Relaxed structures: Pna21 ZnGeN2(100) on P-3m1 CaMg2N2(0001)

2 cells of ZnGeN2(100) on 6 of CaMg2N2(0001), with [010] along [1-100]; the film is strained by +2.0% and −5.0% in the plane and +1.4% along its normal. The learned potential PET-MAD placed the film on the substrate, for up to three pairs of terminations. DFT then relaxed up to 6 Å on each side of the interface, with the rest of the substrate held and the rest of the film rigid, and the same atoms of each slab alone.

The interface (18 Ca, 28 Ge, 36 Mg, 92 N and 28 Zn atoms), relaxed in r2SCAN+rVV10:
202
Lattice="0 6.1023 0 -10.5694 0 0 0 0 50.4" pbc="T T F"
Mg -8.808 1.019 6.985
Mg -5.285 1.019 6.985
Mg -1.761 1.019 6.985
Mg -7.046 4.07 6.985
Mg -3.523 4.07 6.985
Mg 0 4.07 6.985
N -7.046 2.035 7.577
N -3.522 2.035 7.577
N 0.001 2.035 7.577
N -8.807 5.086 7.577
N -5.284 5.086 7.577
N -1.761 5.086 7.577
Ca -10.563 0.004 9.179
Ca -7.04 0.004 9.179
Ca -3.517 0.004 9.179
Ca -8.801 3.055 9.179
Ca -5.278 3.055 9.179
Ca -1.755 3.055 9.179
N -8.807 1.017 10.804
N -5.284 1.017 10.804
N -1.761 1.017 10.804
N -7.045 4.068 10.804
N -3.522 4.068 10.804
N 0.001 4.068 10.804
Mg -7.046 2.034 11.35
Mg -3.523 2.034 11.35
Mg 0.001 2.034 11.35
Mg -8.807 5.085 11.35
Mg -5.284 5.085 11.35
Mg -1.761 5.085 11.35
Mg -8.808 1.017 13.039
Mg -5.285 1.017 13.039
Mg -1.762 1.017 13.039
Mg -7.046 4.068 13.039
Mg -3.523 4.068 13.039
Mg 0 4.068 13.039
N -7.046 2.034 13.597
N -3.523 2.034 13.597
N 0 2.034 13.597
N -8.808 5.085 13.597
N -5.285 5.085 13.597
N -1.762 5.085 13.597
Ca -7.046 0 15.214
Ca -3.523 0 15.214
Ca 0 0 15.214
Ca -8.808 3.051 15.214
Ca -5.285 3.051 15.214
Ca -1.762 3.051 15.214
N -8.808 1.017 16.83
N -5.285 1.017 16.83
N -1.762 1.017 16.83
N -7.046 4.068 16.83
N -3.523 4.068 16.83
N 0 4.068 16.83
Mg -7.046 2.034 17.389
Mg -3.523 2.034 17.389
Mg 0 2.034 17.389
Mg -8.808 5.085 17.389
Mg -5.285 5.085 17.389
Mg -1.762 5.085 17.389
Mg -8.822 1.014 19.073
Mg -5.282 1.03 19.102
Mg -1.754 1.006 19.07
Mg -10.565 4.069 19.097
Mg -7.009 4.064 19.093
Mg -3.569 4.067 19.093
N -7.054 2.029 19.645
N -3.515 2.03 19.641
N -0.005 2.043 19.64
N -8.804 5.076 19.644
N -5.289 5.115 19.647
N -1.766 5.07 19.644
Ca -8.661 3.002 21.222
Ca -1.9 3.008 21.181
Ca -7.154 6.087 21.218
Ca -3.415 6.073 21.241
Ca -0.005 0.097 21.281
Ca -5.292 3.005 21.454
N -1.719 1.038 22.655
N -8.863 1.054 22.658
N -7.045 4.117 22.733
N -3.54 4.105 22.716
N -5.287 1.169 23.384
Mg -5.313 5.17 23.38
Mg -0.037 1.988 23.497
Mg -3.252 2.084 23.64
Mg -7.275 2.054 23.728
Mg -8.56 5.216 23.678
Mg -2.02 5.157 23.752
N -0.063 4.149 23.917
Zn -4.964 1.493 25.464
N -2.948 1.63 25.641
N -8.041 1.596 25.665
Ge -10.254 4.546 25.686
N -8.394 4.776 25.766
N -2.973 4.787 25.808
Zn -9.915 1.563 26.121
Ge -4.738 4.617 26.102
N -0.429 6.092 26.492
Ge -7.585 0.095 26.583
Ge -2.298 0.247 26.575
N -5.696 6.071 26.564
Zn -2.242 3.118 26.658
Zn -7.55 3.209 26.66
N -5.5 3.13 26.77
N -0.231 3.181 26.828
Zn -10.197 0.046 28.442
N -8.15 0.137 28.385
N -2.845 0.163 28.386
Zn -4.87 0.073 28.494
Ge -10.191 3.143 28.574
N -8.33 3.061 28.583
Ge -4.895 3.076 28.56
N -3.042 3.061 28.587
Ge -7.576 1.586 29.377
N -5.7 1.64 29.355
Ge -2.261 1.601 29.39
N -0.392 1.662 29.353
Zn -2.266 4.67 29.441
N -5.501 4.556 29.518
N -0.231 4.588 29.538
Zn -7.539 4.659 29.451
N -8.146 1.524 31.147
N -2.862 1.524 31.147
Zn -10.188 1.606 31.23
Zn -4.904 1.606 31.23
Ge -10.198 4.651 31.288
N -8.331 4.728 31.324
Ge -4.913 4.651 31.288
N -3.046 4.728 31.324
N -5.687 0.002 32.111
N -0.403 0.002 32.111
Ge -7.555 0.079 32.147
Ge -2.27 0.079 32.147
Zn -7.548 3.123 32.206
Zn -2.263 3.123 32.206
N -5.505 3.206 32.288
N -0.22 3.206 32.288
N -8.146 0.155 33.906
N -2.861 0.155 33.906
Zn -10.189 0.072 33.989
Zn -4.904 0.072 33.989
Ge -10.197 3.129 34.047
Ge -4.913 3.129 34.047
N -8.331 3.052 34.083
N -3.046 3.052 34.083
Ge -7.554 1.601 34.906
Ge -2.27 1.601 34.906
N -5.687 1.677 34.87
N -0.403 1.677 34.87
N -5.505 4.576 35.045
N -0.22 4.576 35.045
Zn -7.547 4.657 34.964
Zn -2.262 4.657 34.964
N -8.146 1.524 36.664
N -2.862 1.524 36.664
Zn -10.188 1.606 36.748
Zn -4.904 1.606 36.748
Ge -10.198 4.651 36.805
N -8.331 4.728 36.841
Ge -4.913 4.651 36.805
N -3.046 4.728 36.841
N -5.687 0.002 37.627
N -0.403 0.002 37.627
Ge -7.555 0.079 37.664
Ge -2.27 0.079 37.664
Zn -7.548 3.123 37.723
Zn -2.263 3.123 37.723
N -5.505 3.206 37.805
N -0.22 3.206 37.805
N -8.153 0.148 39.426
N -2.868 0.148 39.426
Zn -10.196 0.067 39.518
Zn -4.911 0.067 39.518
Ge -10.218 3.144 39.577
N -8.343 3.068 39.595
Ge -4.933 3.144 39.577
N -3.058 3.068 39.595
Ge -7.542 1.618 40.362
Ge -2.257 1.618 40.362
N -5.693 1.674 40.37
N -0.408 1.674 40.37
Zn -7.513 4.642 40.438
Zn -2.228 4.642 40.438
N -5.487 4.589 40.584
N -0.202 4.589 40.584
N -8.17 1.525 42.16
N -2.885 1.525 42.16
Zn -10.181 1.625 42.358
Zn -4.896 1.625 42.358
Ge -10.239 4.552 42.437
Ge -4.954 4.552 42.437
N -8.356 4.66 42.462
N -3.071 4.66 42.462
Ge -7.42 0.029 42.826
Ge -2.135 0.029 42.826
Zn -7.331 3.095 43.057
Zn -2.046 3.095 43.057
N -5.697 6.1 43.096
N -0.413 6.1 43.096
N -5.488 3.143 43.359
N -0.204 3.143 43.359

The strained slab of Pna21 ZnGeN2(100) alone (28 Ge, 56 N and 28 Zn atoms), relaxed in r2SCAN+rVV10:
112
Lattice="0 6.1023 0 -10.5694 0 0 0 0 32" pbc="T T F"
N -8.027 1.928 7.107
N -2.742 1.928 7.107
Zn -9.876 1.976 7.423
Zn -4.591 1.976 7.423
N -8.236 5.065 7.388
N -2.951 5.065 7.388
Ge -9.962 5.041 7.634
Ge -4.678 5.041 7.633
N -5.61 0.406 8.038
N -0.326 0.406 8.038
Ge -7.494 0.515 8.032
Ge -2.209 0.515 8.032
Zn -7.433 3.442 8.113
Zn -2.148 3.442 8.112
N -5.428 3.547 8.323
N -0.143 3.547 8.323
N -8.023 0.478 9.895
N -2.738 0.478 9.895
Zn -10.046 0.426 10.036
Zn -4.762 0.426 10.036
N -8.229 3.394 10.108
N -2.944 3.393 10.108
Ge -10.075 3.453 10.109
Ge -4.79 3.453 10.109
Ge -7.466 1.923 10.896
Ge -2.182 1.923 10.896
N -5.592 2.001 10.88
N -0.307 2.001 10.88
N -5.403 4.919 11.05
N -0.118 4.919 11.05
Zn -7.443 5 10.954
Zn -2.158 5 10.954
N -8.039 1.862 12.671
N -2.755 1.862 12.671
Zn -10.081 1.945 12.754
Zn -4.797 1.945 12.754
Ge -10.091 4.989 12.811
Ge -4.806 4.989 12.811
N -8.224 5.067 12.848
N -2.939 5.067 12.848
N -5.58 0.34 13.634
N -0.296 0.34 13.634
Ge -7.447 0.417 13.671
Ge -2.163 0.417 13.671
Zn -7.441 3.461 13.729
Zn -2.156 3.461 13.729
N -5.398 3.545 13.812
N -0.113 3.545 13.812
N -8.039 0.494 15.43
N -2.754 0.494 15.43
Zn -10.082 0.41 15.513
Zn -4.797 0.41 15.513
N -8.223 3.391 15.606
N -2.939 3.391 15.606
Ge -10.09 3.468 15.57
Ge -4.805 3.468 15.57
Ge -7.447 1.939 16.429
Ge -2.163 1.939 16.429
N -5.58 2.015 16.393
N -0.295 2.015 16.393
Zn -7.44 4.996 16.487
Zn -2.155 4.996 16.487
N -5.397 4.914 16.569
N -0.113 4.914 16.569
N -8.039 1.862 18.188
N -2.755 1.862 18.188
Zn -10.081 1.945 18.271
Zn -4.797 1.945 18.271
Ge -10.091 4.989 18.328
Ge -4.806 4.989 18.328
N -8.224 5.067 18.365
N -2.939 5.067 18.365
N -5.58 0.34 19.151
N -0.296 0.34 19.151
Ge -7.447 0.417 19.188
Ge -2.163 0.417 19.188
Zn -7.441 3.461 19.246
Zn -2.156 3.461 19.246
N -5.398 3.545 19.328
N -0.113 3.545 19.328
N -8.046 0.487 20.95
N -2.761 0.487 20.95
Zn -10.089 0.406 21.041
Zn -4.804 0.406 21.041
N -8.236 3.407 21.119
N -2.951 3.407 21.119
Ge -10.11 3.483 21.1
Ge -4.826 3.483 21.1
Ge -7.434 1.957 21.886
N -5.585 2.013 21.894
Ge -2.15 1.957 21.886
N -0.301 2.013 21.894
Zn -7.405 4.981 21.961
Zn -2.12 4.981 21.961
N -5.379 4.928 22.108
N -0.095 4.928 22.108
N -8.063 1.864 23.683
N -2.778 1.864 23.683
Zn -10.074 1.964 23.882
Zn -4.789 1.964 23.882
Ge -10.132 4.891 23.96
Ge -4.847 4.891 23.96
N -8.248 4.998 23.986
N -2.964 4.998 23.986
Ge -7.313 0.368 24.349
Ge -2.028 0.368 24.349
N -5.59 0.337 24.62
N -0.305 0.337 24.62
Zn -7.224 3.434 24.581
Zn -1.939 3.434 24.581
N -5.381 3.481 24.883
N -0.097 3.481 24.883
